Relaxed structures from a DFT study of these cases:
- tricarbonyl(1,3-cyclohexadiene)ruthenium adsorbed on amorphous Ta2O5 with 4.7 OH per nm²
- the reaction O-H* + Ru(chd)(CO)3 → O-Ru(CO)3(chd·H)* (Ru(chd)(CO)3 = tricarbonyl(1,3-cyclohexadiene)ruthenium) on amorphous Ta2O5 with 4.7 OH per nm²
- the reaction Ru(chd)(CO)3 → Ru(chd)(CO)2* + CO (Ru(chd)(CO)3 = tricarbonyl(1,3-cyclohexadiene)ruthenium) on amorphous Ta2O5 with 4.7 OH per nm²

They can include metastable forms and reference structures, such as a clean host or a free molecule. Learned potentials proposed many of the starting structures, and made any amorphous part.

A slab (C9H20O69RuTa24), relaxed in r2SCAN+rVV10 with the first 49 atoms held:
123
Lattice="11.1278 0 0 -0.443 11.4116 0 0 0 35" pbc="T T F"
H 3.724 9.519 6
H 2.882 7.387 6.176
O 2.842 9.295 6.318
O 2.924 6.495 6.567
H 0.595 9.244 6.573
H 1.854 0.684 7.546
O 0.745 9.534 7.479
H 6.773 5.905 7.679
O 9.882 7.999 7.74
O 7.698 6.181 7.752
O 4.599 10.292 7.785
O 2.536 0.328 8.125
O 4.84 5.154 8.054
Ta 2.679 9.712 8.248
Ta 3.183 6.081 8.387
O 7.596 0.341 8.471
O 9.711 10.951 8.577
H 5.228 4.592 8.747
O 1.61 5.16 8.701
O 10.525 2.332 8.774
O 10.202 5.142 8.752
Ta 9.133 6.652 8.841
O 3.209 7.957 8.753
Ta 5.841 0.005 9.033
O 1.934 2.64 8.963
Ta 10.502 9.309 9.037
O 4.866 1.625 9.154
Ta 9.224 1.087 9.33
Ta 0.372 3.85 9.551
O 7.918 2.576 9.663
O 1.227 9.526 9.707
Ta 3.028 1.444 9.814
O 8.508 8.423 9.819
O 3.427 10.754 9.916
O -0.254 7.551 10.128
O 3.652 5.792 10.381
O 8.093 5.994 10.474
O 5.946 4.169 10.618
O 5.814 10.594 10.649
Ta 7.89 4.029 10.814
O 9.86 3.814 10.904
O 9.649 0.663 11.041
O 5.704 8.032 10.97
O 10.435 9.963 11.014
O 1.763 1.004 11.234
O 3.557 2.826 11.165
O 1.224 3.877 11.188
Ta 7.494 7.897 11.373
O 2.809 8.551 11.393
Ta 4.323 4.611 11.555
Ta 0.807 8.415 11.558
Ta 4.37 9.525 11.6
Ta -0.201 11.402 12.205
O 1.239 6.784 12.453
O 7.703 9.41 12.462
O 3.745 11.209 12.501
O -0.05 2.03 12.561
O 8.003 3.501 12.585
Ta 1.949 2.714 12.712
O 10.195 8.093 12.718
O 0.999 9.982 12.716
O 5.371 5.495 12.901
Ta 10.023 3.585 12.976
O 2.911 4.598 12.95
O 9.96 5.424 12.993
O 7.682 6.823 13.001
O 4.848 9.057 13.351
O 3.558 2.287 13.681
O 9.732 11.09 13.696
O 1.617 0.871 13.758
O 0.783 3.913 13.844
Ta 3.461 0.368 14.08
Ta 1.708 5.786 14.057
Ta 9.641 7.012 14.09
Ta 8.219 10.152 14.15
O 6.779 11.369 14.212
Ta 6.478 5.951 14.341
O 3.022 7.19 14.251
O 9.387 3.178 14.754
O 0.129 6.645 14.935
O 8.658 8.481 14.971
O 2.884 10.069 14.99
Ta 3.996 8.523 15.087
O 8.325 5.683 15.152
O 6.275 4.314 15.324
O 5.638 7.255 15.26
O 4.859 0.794 15.41
H 10.956 1.024 15.556
O 2.333 5.24 15.789
Ta 8.025 3.781 15.899
Ta 6.546 0.328 16.022
O 5.417 9.748 16.113
O 7.376 2.034 16.245
O 8.025 10.737 16.158
H 0.63 3.324 16.341
H 3.048 2.794 16.408
H 2.704 5.857 16.437
C 11.058 1.243 16.622
H 0.168 10.589 16.705
C 2.319 2.111 16.83
C 0.913 2.377 16.787
O 3.404 7.903 16.821
H 5.898 9.218 16.757
H 8.351 10.186 16.874
H 10.068 1.562 16.957
C 0.379 -0.001 17.398
C 2.701 0.992 17.617
O 8.557 4.251 17.628
H 3.373 8.302 17.691
H 3.741 0.762 17.811
O 6.4 0.127 17.949
H 10.266 11.053 18.055
C 1.609 0.293 18.231
H 8.903 3.743 18.374
H 6.853 0.697 18.574
Ru 1.634 2.424 18.896
C 2.09 4.287 18.936
O 2.348 5.403 18.956
H 1.431 10.946 18.961
C 10.976 2.54 19.488
O 9.84 2.608 19.7
C 2.6 2.051 20.512
O 3.155 1.787 21.479

A slab (C9H20O69RuTa24), relaxed in r2SCAN+rVV10 with the first 49 atoms held:
123
Lattice="11.1278 0 0 -0.443 11.4116 0 0 0 35" pbc="T T F"
H 3.724 9.519 6
H 2.882 7.387 6.176
O 2.842 9.295 6.318
O 2.924 6.495 6.567
H 0.595 9.244 6.573
H 1.854 0.684 7.546
O 0.745 9.534 7.479
H 6.773 5.905 7.679
O 9.882 7.999 7.74
O 7.698 6.181 7.752
O 4.599 10.292 7.785
O 2.536 0.328 8.125
O 4.84 5.154 8.054
Ta 2.679 9.712 8.248
Ta 3.183 6.081 8.387
O 7.596 0.341 8.471
O 9.711 10.951 8.577
H 5.228 4.592 8.747
O 1.61 5.16 8.701
O 10.525 2.332 8.774
O 10.202 5.142 8.752
Ta 9.133 6.652 8.841
O 3.209 7.957 8.753
Ta 5.841 0.005 9.033
O 1.934 2.64 8.963
Ta 10.502 9.309 9.037
O 4.866 1.625 9.154
Ta 9.224 1.087 9.33
Ta 0.372 3.85 9.551
O 7.918 2.576 9.663
O 1.227 9.526 9.707
Ta 3.028 1.444 9.814
O 8.508 8.423 9.819
O 3.427 10.754 9.916
O -0.254 7.551 10.128
O 3.652 5.792 10.381
O 8.093 5.994 10.474
O 5.946 4.169 10.618
O 5.814 10.594 10.649
Ta 7.89 4.029 10.814
O 9.86 3.814 10.904
O 9.649 0.663 11.041
O 5.704 8.032 10.97
O 10.435 9.963 11.014
O 1.763 1.004 11.234
O 3.557 2.826 11.165
O 1.224 3.877 11.188
Ta 7.494 7.897 11.373
O 2.809 8.551 11.393
Ta 0.81 8.428 11.544
Ta 4.328 4.614 11.553
Ta 4.379 9.51 11.61
Ta -0.213 11.407 12.217
O 1.222 6.762 12.406
O 7.711 9.416 12.449
O 3.761 11.197 12.51
O -0.042 2.034 12.558
O 8.011 3.516 12.59
Ta 1.953 2.716 12.715
O 10.202 8.097 12.708
O 0.985 9.983 12.731
O 5.372 5.526 12.884
Ta 10.043 3.596 12.978
O 2.924 4.591 12.954
O 9.967 5.435 13
O 7.696 6.831 13.001
O 4.825 8.989 13.339
O 3.566 2.269 13.675
O 9.681 11.125 13.691
O 1.611 0.868 13.771
O 0.796 3.923 13.845
Ta 1.749 5.84 14.015
Ta 3.458 0.358 14.076
Ta 9.653 7.026 14.084
O 3.091 7.133 14.212
Ta 8.173 10.163 14.153
O 6.624 11.238 14.225
Ta 6.481 5.964 14.329
O 9.418 3.164 14.756
O 0.157 6.691 14.912
O 8.657 8.505 14.956
O 2.898 10.044 14.995
O 8.335 5.683 15.148
Ta 4.012 8.517 15.141
O 6.271 4.319 15.28
O 5.674 7.263 15.281
O 4.789 0.778 15.468
O 2.316 5.284 15.829
Ta 8.021 3.787 15.858
Ta 6.51 0.347 16.049
H -0.149 9.926 16.017
H 10.985 1.027 16.052
O 7.988 10.821 16.132
O 7.338 2.049 16.175
O 5.406 9.69 16.164
H 1.816 4.634 16.33
H 6.072 9.112 16.558
H 2.967 6.872 16.747
C 0.334 10.575 16.739
C 0.532 0.56 16.761
O 3.32 7.784 16.756
H 8.567 10.676 16.899
H 3.264 1.431 17.51
H 3.192 10.57 17.527
O 8.553 4.196 17.607
C 1.157 1.259 17.845
C 1.148 10.074 17.798
H 1.216 8.995 17.883
O 6.347 0.198 17.95
H 0.86 2.296 17.981
C 2.589 0.937 18.219
C 2.386 10.833 18.219
H 8.54 3.582 18.353
H 5.598 10.867 18.474
Ru 10.468 11.104 18.642
C 9.348 9.552 18.787
O 8.68 8.625 18.885
C 9.539 0.962 18.986
H 2.811 1.366 19.198
O 8.801 1.811 19.232
H 2.699 10.487 19.207
C 0.103 11.071 20.397
O 0.621 11.059 21.417

A slab (C9H20O69RuTa24), relaxed in r2SCAN+rVV10 with the first 49 atoms held:
123
Lattice="11.1278 0 0 -0.443 11.4116 0 0 0 35" pbc="T T F"
H 3.724 9.519 6
H 2.882 7.387 6.176
O 2.842 9.295 6.318
O 2.924 6.495 6.567
H 0.595 9.244 6.573
H 1.854 0.684 7.546
O 0.745 9.534 7.479
H 6.773 5.905 7.679
O 9.882 7.999 7.74
O 7.698 6.181 7.752
O 4.599 10.292 7.785
O 2.536 0.328 8.125
O 4.84 5.154 8.054
Ta 2.679 9.712 8.248
Ta 3.183 6.081 8.387
O 7.596 0.341 8.471
O 9.711 10.951 8.577
H 5.228 4.592 8.747
O 1.61 5.16 8.701
O 10.525 2.332 8.774
O 10.202 5.142 8.752
Ta 9.133 6.652 8.841
O 3.209 7.957 8.753
Ta 5.841 0.005 9.033
O 1.934 2.64 8.963
Ta 10.502 9.309 9.037
O 4.866 1.625 9.154
Ta 9.224 1.087 9.33
Ta 0.372 3.85 9.551
O 7.918 2.576 9.663
O 1.227 9.526 9.707
Ta 3.028 1.444 9.814
O 8.508 8.423 9.819
O 3.427 10.754 9.916
O -0.254 7.551 10.128
O 3.652 5.792 10.381
O 8.093 5.994 10.474
O 5.946 4.169 10.618
O 5.814 10.594 10.649
Ta 7.89 4.029 10.814
O 9.86 3.814 10.904
O 9.649 0.663 11.041
O 5.704 8.032 10.97
O 10.435 9.963 11.014
O 1.763 1.004 11.234
O 3.557 2.826 11.165
O 1.224 3.877 11.188
Ta 7.494 7.897 11.373
O 2.809 8.551 11.393
Ta 0.81 8.432 11.544
Ta 4.328 4.613 11.554
Ta 4.378 9.511 11.613
Ta -0.209 11.404 12.216
O 1.216 6.763 12.407
O 7.704 9.415 12.448
O 3.773 11.208 12.514
O -0.035 2.032 12.563
O 8.013 3.5 12.584
Ta 1.955 2.719 12.716
O 10.204 8.106 12.716
O 1 9.991 12.714
O 2.917 4.602 12.949
O 5.37 5.505 12.903
Ta 10.046 3.596 12.968
O 9.942 5.435 12.98
O 7.682 6.821 13
O 4.817 8.994 13.347
O 3.581 2.296 13.679
O 9.681 11.125 13.674
O 1.639 0.876 13.778
O 0.791 3.928 13.84
Ta 1.744 5.845 14.016
Ta 3.491 0.39 14.082
Ta 9.64 7.02 14.071
O 3.05 7.176 14.229
Ta 8.183 10.159 14.151
O 6.665 11.266 14.237
Ta 6.475 5.962 14.345
O 9.41 3.175 14.747
O 0.13 6.627 14.911
O 8.601 8.473 14.939
O 2.925 10.092 15.025
O 8.331 5.692 15.163
Ta 4.001 8.54 15.155
O 6.289 4.316 15.308
O 5.646 7.253 15.292
O 4.835 0.805 15.48
O 0.163 9.511 15.492
O 2.345 5.291 15.823
Ta 8.045 3.787 15.872
Ta 6.539 0.352 16.069
O 7.388 2.039 16.207
O 5.411 9.7 16.164
O 8.016 10.779 16.152
H 1.899 4.584 16.297
H 6.076 9.119 16.553
C 0.053 9.873 16.568
H 2.958 6.9 16.748
O 3.295 7.817 16.778
H 8.528 10.448 16.904
H 10.666 7.072 17.334
H 8.544 7.987 17.379
O 8.609 4.216 17.621
O 6.39 0.179 17.979
O 10.328 1.752 18.221
H 9.03 3.562 18.19
C 10.781 0.697 18.303
C 10.364 7.313 18.355
C 8.977 7.973 18.382
Ru -0.101 10.333 18.415
H 5.33 10.991 18.406
C 1.725 10.882 18.578
O 2.837 11.149 18.661
H 10.342 6.359 18.895
H 1.31 7.865 18.885
C 9.062 9.387 18.925
H 8.148 9.975 18.852
H 8.289 7.393 19.008
C 0.284 8.206 18.983
C -0.034 8.978 20.143
C 9.836 9.627 20.114
H 0.677 9.169 20.938
H 9.529 10.308 20.897

A slab (C9H20O69RuTa24), relaxed in r2SCAN+rVV10 with the first 49 atoms held:
123
Lattice="11.1278 0 0 -0.443 11.4116 0 0 0 35" pbc="T T F"
H 3.724 9.519 6
H 2.882 7.387 6.176
O 2.842 9.295 6.318
O 2.924 6.495 6.567
H 0.595 9.244 6.573
H 1.854 0.684 7.546
O 0.745 9.534 7.479
H 6.773 5.905 7.679
O 9.882 7.999 7.74
O 7.698 6.181 7.752
O 4.599 10.292 7.785
O 2.536 0.328 8.125
O 4.84 5.154 8.054
Ta 2.679 9.712 8.248
Ta 3.183 6.081 8.387
O 7.596 0.341 8.471
O 9.711 10.951 8.577
H 5.228 4.592 8.747
O 1.61 5.16 8.701
O 10.525 2.332 8.774
O 10.202 5.142 8.752
Ta 9.133 6.652 8.841
O 3.209 7.957 8.753
Ta 5.841 0.005 9.033
O 1.934 2.64 8.963
Ta 10.502 9.309 9.037
O 4.866 1.625 9.154
Ta 9.224 1.087 9.33
Ta 0.372 3.85 9.551
O 7.918 2.576 9.663
O 1.227 9.526 9.707
Ta 3.028 1.444 9.814
O 8.508 8.423 9.819
O 3.427 10.754 9.916
O -0.254 7.551 10.128
O 3.652 5.792 10.381
O 8.093 5.994 10.474
O 5.946 4.169 10.618
O 5.814 10.594 10.649
Ta 7.89 4.029 10.814
O 9.86 3.814 10.904
O 9.649 0.663 11.041
O 5.704 8.032 10.97
O 10.435 9.963 11.014
O 1.763 1.004 11.234
O 3.557 2.826 11.165
O 1.224 3.877 11.188
Ta 7.494 7.897 11.373
O 2.809 8.551 11.393
Ta 4.32 4.609 11.553
Ta 0.814 8.421 11.556
Ta 4.37 9.525 11.615
Ta -0.197 11.405 12.206
O 1.266 6.781 12.45
O 7.719 9.398 12.471
O 3.763 11.213 12.512
O -0.054 2.028 12.559
O 8.003 3.503 12.583
Ta 1.947 2.722 12.714
O 10.236 8.098 12.749
O 1.009 9.989 12.708
O 2.9 4.62 12.925
O 5.374 5.492 12.902
Ta 10.031 3.59 12.965
O 9.953 5.434 12.973
O 7.695 6.827 13.01
O 4.818 9.022 13.367
O 3.562 2.317 13.675
O 9.736 11.091 13.698
O 1.628 0.885 13.755
O 0.768 3.923 13.83
Ta 3.478 0.395 14.087
Ta 1.714 5.801 14.059
Ta 9.649 6.998 14.091
Ta 8.236 10.14 14.167
O 6.756 11.317 14.213
Ta 6.482 5.949 14.337
O 2.943 7.243 14.38
O 9.382 3.188 14.744
O 0.122 6.574 14.967
O 8.676 8.471 14.981
O 2.89 10.108 14.999
O 8.334 5.684 15.167
Ta 4.003 8.564 15.154
O 6.287 4.305 15.315
O 5.601 7.219 15.256
O 4.887 0.84 15.392
H 10.855 0.998 15.703
O 2.445 5.063 15.692
Ta 8.036 3.778 15.9
Ta 6.566 0.34 16.016
O 5.436 9.77 16.149
O 8.064 10.774 16.15
H 3.201 5.362 16.201
O 7.38 2.044 16.29
H 3.041 2.668 16.274
H 0.646 3.303 16.332
C 11.013 1.271 16.751
C 2.312 2.041 16.774
C 0.917 2.37 16.813
O 3.511 8.087 16.94
H 8.355 10.228 16.885
H 0.025 10.592 16.92
H 10.055 1.65 17.117
H 5.496 9.474 17.067
H 3.015 7.419 17.418
C 0.322 0.052 17.574
C 2.694 0.942 17.589
O 8.608 4.226 17.633
H 3.733 0.672 17.733
O 6.395 0.087 17.939
H 9.163 4.94 17.954
C 1.619 0.324 18.305
H 10.236 11.188 18.3
H 6.781 0.7 18.57
O 2.449 5.469 18.711
C 2.207 4.344 18.777
Ru 1.787 2.487 18.857
H 1.46 10.999 19.051
C 0.084 2.551 19.712
O 10.157 2.535 20.161
C 2.927 2.189 20.371
O 3.6 1.977 21.273

A slab (C9H20O69RuTa24), relaxed in r2SCAN+rVV10 with the first 49 atoms held:
123
Lattice="11.1278 0 0 -0.443 11.4116 0 0 0 35" pbc="T T F"
H 3.724 9.519 6
H 2.882 7.387 6.176
O 2.842 9.295 6.318
O 2.924 6.495 6.567
H 0.595 9.244 6.573
H 1.854 0.684 7.546
O 0.745 9.534 7.479
H 6.773 5.905 7.679
O 9.882 7.999 7.74
O 7.698 6.181 7.752
O 4.599 10.292 7.785
O 2.536 0.328 8.125
O 4.84 5.154 8.054
Ta 2.679 9.712 8.248
Ta 3.183 6.081 8.387
O 7.596 0.341 8.471
O 9.711 10.951 8.577
H 5.228 4.592 8.747
O 1.61 5.16 8.701
O 10.525 2.332 8.774
O 10.202 5.142 8.752
Ta 9.133 6.652 8.841
O 3.209 7.957 8.753
Ta 5.841 0.005 9.033
O 1.934 2.64 8.963
Ta 10.502 9.309 9.037
O 4.866 1.625 9.154
Ta 9.224 1.087 9.33
Ta 0.372 3.85 9.551
O 7.918 2.576 9.663
O 1.227 9.526 9.707
Ta 3.028 1.444 9.814
O 8.508 8.423 9.819
O 3.427 10.754 9.916
O -0.254 7.551 10.128
O 3.652 5.792 10.381
O 8.093 5.994 10.474
O 5.946 4.169 10.618
O 5.814 10.594 10.649
Ta 7.89 4.029 10.814
O 9.86 3.814 10.904
O 9.649 0.663 11.041
O 5.704 8.032 10.97
O 10.435 9.963 11.014
O 1.763 1.004 11.234
O 3.557 2.826 11.165
O 1.224 3.877 11.188
Ta 7.494 7.897 11.373
O 2.809 8.551 11.393
Ta 0.806 8.425 11.546
Ta 4.328 4.614 11.553
Ta 4.378 9.514 11.605
Ta -0.217 11.403 12.222
O 1.224 6.761 12.409
O 7.688 9.408 12.471
O 3.772 11.194 12.516
O -0.038 2.029 12.56
O 8.009 3.517 12.588
Ta 1.956 2.712 12.713
O 10.197 8.084 12.701
O 0.978 9.976 12.733
O 5.376 5.521 12.88
Ta 10.041 3.589 12.978
O 2.922 4.59 12.952
O 9.983 5.426 13.004
O 7.703 6.821 12.993
O 4.851 9 13.34
O 3.567 2.266 13.672
O 9.666 11.117 13.686
O 1.617 0.857 13.77
O 0.799 3.913 13.851
Ta 1.737 5.828 14.016
Ta 3.463 0.353 14.084
Ta 9.651 7.02 14.085
O 3.08 7.129 14.214
Ta 8.161 10.164 14.169
Ta 6.496 5.951 14.322
O 6.649 11.296 14.262
O 9.399 3.15 14.743
O 0.156 6.69 14.921
O 8.67 8.499 14.955
O 2.89 10.02 14.956
O 8.336 5.668 15.139
Ta 4.028 8.505 15.112
O 6.276 4.294 15.263
O 5.687 7.257 15.259
O 4.761 0.775 15.506
O 2.327 5.282 15.826
Ta 8.005 3.744 15.86
H 10.492 10.237 15.953
Ta 6.476 0.314 16.089
H 0.903 1.113 16.085
O 7.339 2.016 16.234
O 5.33 9.719 16.204
O 7.964 10.748 16.17
H 1.852 4.612 16.325
H 3.044 6.854 16.747
H 1.274 8.878 16.724
O 3.379 7.772 16.759
C -0.103 10.603 16.822
H 10.508 1.096 16.929
H 8.431 10.32 16.901
C 0.397 0.695 16.963
H 5.69 9.267 16.976
C 0.99 9.786 17.236
O 8.587 4.23 17.579
H 8.805 5.135 17.836
O 9.214 7.133 17.904
O 6.386 0.131 17.99
H 2.035 1.64 18.044
C 9.735 8.107 18.229
C 1.106 1.098 18.264
C 1.593 10.151 18.461
H 7.017 0.411 18.658
Ru 10.602 9.697 18.836
H 0.485 1.778 18.85
H 2.367 9.538 18.905
C 1.012 11.295 19.099
C 9.191 10.869 19.328
O 8.845 0.239 19.632
H 1.79 0.094 20.11
C -0.207 8.914 20.555
O -0.001 8.475 21.591

A slab (C9H20O69RuTa24), relaxed in r2SCAN+rVV10 with the first 49 atoms held:
123
Lattice="11.1278 0 0 -0.443 11.4116 0 0 0 35" pbc="T T F"
H 3.724 9.519 6
H 2.882 7.387 6.176
O 2.842 9.295 6.318
O 2.924 6.495 6.567
H 0.595 9.244 6.573
H 1.854 0.684 7.546
O 0.745 9.534 7.479
H 6.773 5.905 7.679
O 9.882 7.999 7.74
O 7.698 6.181 7.752
O 4.599 10.292 7.785
O 2.536 0.328 8.125
O 4.84 5.154 8.054
Ta 2.679 9.712 8.248
Ta 3.183 6.081 8.387
O 7.596 0.341 8.471
O 9.711 10.951 8.577
H 5.228 4.592 8.747
O 1.61 5.16 8.701
O 10.525 2.332 8.774
O 10.202 5.142 8.752
Ta 9.133 6.652 8.841
O 3.209 7.957 8.753
Ta 5.841 0.005 9.033
O 1.934 2.64 8.963
Ta 10.502 9.309 9.037
O 4.866 1.625 9.154
Ta 9.224 1.087 9.33
Ta 0.372 3.85 9.551
O 7.918 2.576 9.663
O 1.227 9.526 9.707
Ta 3.028 1.444 9.814
O 8.508 8.423 9.819
O 3.427 10.754 9.916
O -0.254 7.551 10.128
O 3.652 5.792 10.381
O 8.093 5.994 10.474
O 5.946 4.169 10.618
O 5.814 10.594 10.649
Ta 7.89 4.029 10.814
O 9.86 3.814 10.904
O 9.649 0.663 11.041
O 5.704 8.032 10.97
O 10.435 9.963 11.014
O 1.763 1.004 11.234
O 3.557 2.826 11.165
O 1.224 3.877 11.188
Ta 7.494 7.897 11.373
O 2.809 8.551 11.393
Ta 0.812 8.428 11.542
Ta 4.328 4.611 11.55
Ta 4.377 9.515 11.609
Ta -0.205 11.405 12.216
O 1.212 6.75 12.379
O 7.707 9.412 12.461
O 3.761 11.214 12.506
O -0.043 2.032 12.562
O 8.005 3.503 12.584
Ta 1.949 2.719 12.718
O 10.203 8.098 12.719
O 0.994 9.981 12.724
O 2.92 4.595 12.944
O 5.37 5.511 12.894
Ta 10.037 3.592 12.979
O 9.944 5.431 12.999
O 7.688 6.829 13.005
O 4.827 9.016 13.342
O 3.56 2.289 13.706
O 9.704 11.11 13.692
O 1.625 0.868 13.755
O 0.79 3.929 13.839
Ta 1.747 5.847 13.997
Ta 3.466 0.369 14.076
Ta 9.653 7.02 14.088
O 3.052 7.193 14.174
Ta 8.202 10.155 14.155
O 6.698 11.296 14.241
Ta 6.475 5.963 14.334
O 9.387 3.175 14.749
O 0.156 6.658 14.906
O 8.651 8.489 14.967
O 2.889 10.076 15.017
Ta 3.984 8.535 15.137
O 8.323 5.686 15.165
O 6.268 4.312 15.296
O 5.648 7.26 15.272
O 4.816 0.784 15.472
O 2.398 5.31 15.773
Ta 8.019 3.789 15.875
Ta 6.529 0.344 16.054
O 5.408 9.694 16.141
O 7.343 2.05 16.229
O 8.001 10.761 16.163
H 2.002 4.622 16.326
O 0.307 1.637 16.51
H 6.091 9.094 16.465
H 4.011 2.987 16.671
H 2.913 6.881 16.681
O 3.311 7.774 16.745
H 8.425 10.345 16.917
C 0.879 2.286 17.262
O 8.565 4.22 17.626
C 3.868 3.023 17.746
H 3.878 5.197 17.901
O 6.396 0.15 17.965
H 3.492 0.93 18.023
H 8.605 3.642 18.392
C 3.8 4.258 18.436
H 5.578 10.801 18.414
C 0.77 4.833 18.502
O 0.148 5.794 18.48
C 3.6 1.871 18.554
Ru 1.849 3.245 18.607
H 5.263 1.456 19.815
C 3.477 4.168 19.826
C 4.22 1.769 19.932
C 1.029 2.424 20.117
H 3.257 5.105 20.329
H 3.718 0.98 20.496
C 4.135 3.107 20.68
H 5.136 3.454 20.964
O 0.602 1.922 21.055
H 3.577 2.997 21.612

A slab (C8H20O68RuTa24), relaxed in r2SCAN+rVV10 with the first 49 atoms held:
121
Lattice="11.1278 0 0 -0.443 11.4116 0 0 0 35" pbc="T T F"
H 3.724 9.519 6
H 2.882 7.387 6.176
O 2.842 9.295 6.318
O 2.924 6.495 6.567
H 0.595 9.244 6.573
H 1.854 0.684 7.546
O 0.745 9.534 7.479
H 6.773 5.905 7.679
O 9.882 7.999 7.74
O 7.698 6.181 7.752
O 4.599 10.292 7.785
O 2.536 0.328 8.125
O 4.84 5.154 8.054
Ta 2.679 9.712 8.248
Ta 3.183 6.081 8.387
O 7.596 0.341 8.471
O 9.711 10.951 8.577
H 5.228 4.592 8.747
O 1.61 5.16 8.701
O 10.525 2.332 8.774
O 10.202 5.142 8.752
Ta 9.133 6.652 8.841
O 3.209 7.957 8.753
Ta 5.841 0.005 9.033
O 1.934 2.64 8.963
Ta 10.502 9.309 9.037
O 4.866 1.625 9.154
Ta 9.224 1.087 9.33
Ta 0.372 3.85 9.551
O 7.918 2.576 9.663
O 1.227 9.526 9.707
Ta 3.028 1.444 9.814
O 8.508 8.423 9.819
O 3.427 10.754 9.916
O -0.254 7.551 10.128
O 3.652 5.792 10.381
O 8.093 5.994 10.474
O 5.946 4.169 10.618
O 5.814 10.594 10.649
Ta 7.89 4.029 10.814
O 9.86 3.814 10.904
O 9.649 0.663 11.041
O 5.704 8.032 10.97
O 10.435 9.963 11.014
O 1.763 1.004 11.234
O 3.557 2.826 11.165
O 1.224 3.877 11.188
Ta 7.494 7.897 11.373
O 2.809 8.551 11.393
Ta 0.82 8.436 11.538
Ta 4.328 4.612 11.55
Ta 4.378 9.518 11.614
Ta -0.206 11.409 12.215
O 1.242 6.732 12.367
O 7.727 9.405 12.464
O 3.771 11.224 12.503
O -0.055 2.029 12.56
O 8 3.51 12.586
Ta 1.944 2.718 12.712
O 1.009 9.991 12.707
O 10.261 8.094 12.762
O 2.921 4.603 12.943
O 5.378 5.515 12.888
Ta 10.029 3.591 12.985
O 9.949 5.438 12.993
O 7.709 6.839 13.006
O 4.811 9.01 13.346
O 3.548 2.309 13.716
O 9.721 11.102 13.7
O 1.626 0.876 13.751
O 0.773 3.927 13.81
Ta 1.719 5.846 13.98
Ta 3.482 0.382 14.077
Ta 9.661 7.008 14.105
O 2.995 7.218 14.237
Ta 8.213 10.154 14.165
O 6.735 11.307 14.239
Ta 6.484 5.971 14.33
O 9.394 3.202 14.765
O 0.174 6.598 14.943
O 8.658 8.475 14.971
O 2.884 10.094 15.008
O 8.325 5.692 15.157
Ta 3.973 8.55 15.155
O 6.257 4.326 15.292
O 5.609 7.235 15.267
O 4.861 0.783 15.425
H 3.394 4.715 15.663
O 2.494 5.057 15.676
H 1.454 2.183 15.895
Ta 8.005 3.79 15.895
Ta 6.55 0.34 16.069
O 5.45 9.694 16.09
O 7.359 2.045 16.241
O 8.024 10.763 16.176
H 6.07 9.095 16.521
H 3.757 2.535 16.842
O 3.35 7.921 16.824
H 8.438 10.336 16.931
C 1.62 2.35 16.955
H 2.969 7.084 17.124
H 10.628 2.531 17.446
C 2.913 2.562 17.527
O 8.498 4.264 17.626
Ru 1.702 4.432 17.679
C 0.521 2.601 17.8
H 9.045 5.017 17.908
C 0.279 5.614 17.851
O 6.329 0.151 17.952
O 10.446 6.248 18.046
H 5.487 10.867 18.478
C 2.921 5.287 18.827
H 3.376 0.972 18.888
C 3.184 2.051 18.929
C 0.894 3.077 19.117
H 4.1 2.51 19.307
H 0.079 3.427 19.745
O 3.601 5.66 19.682
C 1.998 2.352 19.862
H 1.595 1.427 20.293
H 2.32 2.969 20.703
